Relaxed point defects in Cu2SiSe2Te (Cc)

Each is one defect in a periodic cell, named by the atoms that it adds and removes. Nearby atoms may have rearranged, and its site needn't be the most stable one. Unless it was free, the lattice is the bulk crystal's, which may come from another functional.

Si in place of one Cu atom (Cu15Se16Si9Te8, charge +1), loosely relaxed in r2SCAN+rVV10:
48
Lattice="-5.5562 5.9679 6.5641 -5.5562 -5.9679 6.5641 8.047 5.9679 6.4754" pbc="T T T"
Si -0.263 1.493 2.525
Cu -1.059 -0.86 3.223
Se 1.361 2.939 4.04
Se -2.171 1.097 4.194
Cu -5.337 3.078 6.486
Cu 1.43 3.127 6.452
Cu -2.193 1.026 6.619
Si -1.913 4.844 6.646
Si -5.299 -1.025 6.721
Si 4.822 4.859 6.653
Se 7.021 4.944 7.242
Se 3.658 3.021 7.307
Se 0.254 4.996 7.326
Se -3.127 -1.01 7.363
Te 0.252 1.073 7.4
Se -3.125 3.059 7.382
Cu 3.786 2.894 9.705
Cu 0.147 4.988 9.714
Cu -3.303 -0.982 9.765
Cu -3.006 2.88 9.766
Si 3.715 7.135 9.932
Si -6.423 1.129 10.017
Si 0.408 1.14 9.988
Si -2.918 7.079 9.977
Te -7.546 -1.095 10.647
Te -0.871 -1.002 10.644
Se -4.227 1.033 10.619
Se 2.6 1.033 10.617
Se -7.573 3.021 10.606
Se -0.778 2.987 10.609
Te 2.56 4.945 10.615
Se -0.758 6.999 10.616
Se 2.591 8.996 10.579
Te -4.179 4.932 10.714
Cu -4.366 1.028 13.008
Cu 2.466 1.046 13.04
Cu -7.461 3.128 12.981
Cu -0.82 3.1 12.981
Cu -0.954 6.98 13.002
Si -4.074 4.881 13.31
Se 1.452 3.128 13.793
Te -8.628 1.072 13.917
Te -1.947 1.055 13.915
Se -5.265 3.039 13.913
Se -1.891 5 13.916
Te 1.468 7.051 13.896
Cu -5.192 2.945 16.297
Cu -1.934 5.025 16.334

Si in place of one Cu atom (Cu15Se16Si9Te8, charge +2, atomic moments summing to 0.7 μB), relaxed in r2SCAN+rVV10:
48
Lattice="-5.5562 5.9679 6.5641 -5.5562 -5.9679 6.5641 8.047 5.9679 6.4754" pbc="T T T"
Cu -1.105 -0.985 3.196
Si -0.764 2.808 3.205
Se -2.164 0.949 4.121
Se 1.546 3.012 4.092
Cu -2.164 1.008 6.533
Cu -5.34 3.105 6.527
Cu 1.481 3.081 6.496
Si -5.281 -1.031 6.696
Si 4.87 4.849 6.658
Si -1.909 4.811 6.755
Se -3.102 -1.026 7.306
Se 3.714 2.997 7.309
Se 0.28 4.964 7.307
Se 7.056 4.98 7.278
Te 0.262 1.039 7.367
Se -3.118 2.999 7.384
Cu -3.21 -0.925 9.687
Cu 3.779 2.872 9.689
Cu 0.12 4.942 9.701
Cu 0.383 8.852 9.721
Cu -3.001 2.88 9.769
Si 3.683 7.097 9.902
Si 0.405 1.123 9.958
Si -6.356 1.162 9.951
Si -2.944 7.01 9.95
Te -0.812 -1.03 10.637
Se -4.2 1.003 10.619
Se 2.598 1.004 10.576
Se -7.588 2.95 10.631
Se -0.776 2.952 10.629
Te 2.546 4.907 10.602
Se -0.776 6.957 10.58
Se 2.593 8.949 10.613
Te -7.684 -0.986 10.675
Te -4.248 4.925 10.664
Cu -4.353 1.01 13.007
Cu 2.498 0.976 12.968
Cu -7.459 3.064 13.012
Cu -0.712 3.07 13.017
Cu -0.936 6.965 12.963
Si -4.076 4.845 13.254
Se 1.56 3.028 13.797
Se -1.883 4.974 13.839
Te -8.682 1.037 13.938
Te -1.935 1.038 13.892
Se -5.254 3.012 13.904
Te 1.481 7.031 13.861
Cu -2.077 4.963 16.211
